Relaxed surfaces of Rb2PdI6O18 (R-3)

Miller indices refer to the conventional cell with roughly a = 11.4 Å, c = 11.5 Å. A slab's termination, or an adsorbate's site, needn't be the most stable one. Unless it was free, the lattice is the bulk crystal's, which may come from another functional.

A (10-11) slab with CO added as an adsorbate (1 C, 6 I, 19 O, 1 Pd and 2 Rb atoms), relaxed in r2SCAN with the first 10 atoms held:
29
Lattice="7.6284 0 0 -0.9333 7.5711 0 0 0 22.0598" pbc="T T F"
O 7.028 2.916 6.601
O 3.085 0.094 6.766
O 6.274 7.101 6.887
I 6.833 4.669 6.969
Rb 2.839 3.127 7.259
O 0.741 4.996 7.83
I 6.983 0.673 8.265
O 3.751 6.214 8.292
O 5.712 4.295 8.433
O 1.046 1.215 8.521
I 2.192 7.301 8.497
O 3.978 1.212 9.097
O 6.181 6.921 9.613
Pd 4.829 5.466 9.79
O 3.479 4.007 9.974
O 6.602 2.138 10.475
O 1.904 2.14 11.036
I -0.166 3.624 11.051
O 3.957 6.64 11.149
I 3.598 2.667 11.308
O 5.909 4.714 11.283
O 1.295 5.909 11.676
Rb 0.136 0.213 12.309
I 2.805 6.247 12.582
O 3.375 3.779 12.709
O -0.106 3.279 12.789
O 3.508 0.422 12.962
C 1.198 4.595 14.982
O 0.942 3.727 15.649

A (10-11) slab with CO added as an adsorbate (1 C, 6 I, 19 O, 1 Pd and 2 Rb atoms), relaxed in r2SCAN with the first 10 atoms held:
29
Lattice="7.6284 0 0 -0.9333 7.5711 0 0 0 22.0598" pbc="T T F"
O 7.028 2.916 6.601
O 3.085 0.094 6.766
O 6.274 7.101 6.887
I 6.833 4.669 6.969
Rb 2.839 3.127 7.259
O 0.741 4.996 7.83
I 6.983 0.673 8.265
O 3.751 6.214 8.292
O 5.712 4.295 8.433
O 1.046 1.215 8.521
I 2.19 7.299 8.498
O 3.974 1.209 9.103
O 6.181 6.922 9.614
Pd 4.832 5.463 9.787
O 3.482 4.005 9.965
O 6.621 2.142 10.477
O 1.913 2.147 11.065
I -0.152 3.625 11.065
O 3.968 6.637 11.153
I 3.609 2.68 11.314
O 5.915 4.708 11.273
O 1.298 5.944 11.712
Rb 0.099 0.211 12.331
I 2.823 6.268 12.596
O 3.405 3.817 12.7
O -0.117 3.283 12.804
O 3.564 0.447 12.973
C 5.811 5.232 14.56
O 5.77 4.365 15.274

A (10-11) slab with H2O added as an adsorbate (2 H, 6 I, 19 O, 1 Pd and 2 Rb atoms), relaxed in r2SCAN with the first 10 atoms held:
30
Lattice="7.6284 0 0 -0.9333 7.5711 0 0 0 22.0598" pbc="T T F"
O 7.028 2.916 6.601
O 3.085 0.094 6.766
O 6.274 7.101 6.887
I 6.833 4.669 6.969
Rb 2.839 3.127 7.259
O 0.741 4.996 7.83
I 6.983 0.673 8.265
O 3.751 6.214 8.292
O 5.712 4.295 8.433
O 1.046 1.215 8.521
I 2.187 7.296 8.497
O 3.971 1.207 9.101
O 6.19 6.926 9.61
Pd 4.838 5.476 9.792
O 3.494 4.014 9.973
O 6.614 2.13 10.574
O 1.877 2.179 11.01
I -0.139 3.647 11.006
O 4.018 6.657 11.175
I 3.586 2.665 11.302
O 5.943 4.732 11.27
O 1.36 5.921 11.41
Rb 0.201 0.168 12.328
I 2.74 6.26 12.507
O 3.384 3.764 12.712
O -0.008 3.42 12.777
O 3.41 0.433 12.873
H 0.394 4.766 13.675
O 0.654 5.601 14.153
H 0.847 5.325 15.053

A (10-11) slab (6 I, 18 O, 1 Pd and 2 Rb atoms), relaxed in r2SCAN with the first 10 atoms held:
27
Lattice="7.6284 0 0 -0.9333 7.5711 0 0 0 22.0598" pbc="T T F"
O 7.028 2.916 6.601
O 3.085 0.094 6.766
O 6.274 7.101 6.887
I 6.833 4.669 6.969
Rb 2.839 3.127 7.259
O 0.741 4.996 7.83
I 6.983 0.673 8.265
O 3.751 6.214 8.292
O 5.712 4.295 8.433
O 1.046 1.215 8.521
I 2.191 7.298 8.498
O 3.98 1.206 9.104
O 6.181 6.923 9.616
Pd 4.834 5.462 9.79
O 3.488 3.999 9.958
O 6.612 2.139 10.474
O 1.918 2.136 11.048
I -0.155 3.62 11.067
O 3.975 6.627 11.165
I 3.612 2.675 11.306
O 5.917 4.713 11.279
O 1.3 5.924 11.693
Rb 0.135 0.216 12.305
I 2.815 6.253 12.595
O 3.393 3.817 12.686
O -0.112 3.265 12.801
O 3.542 0.432 12.964
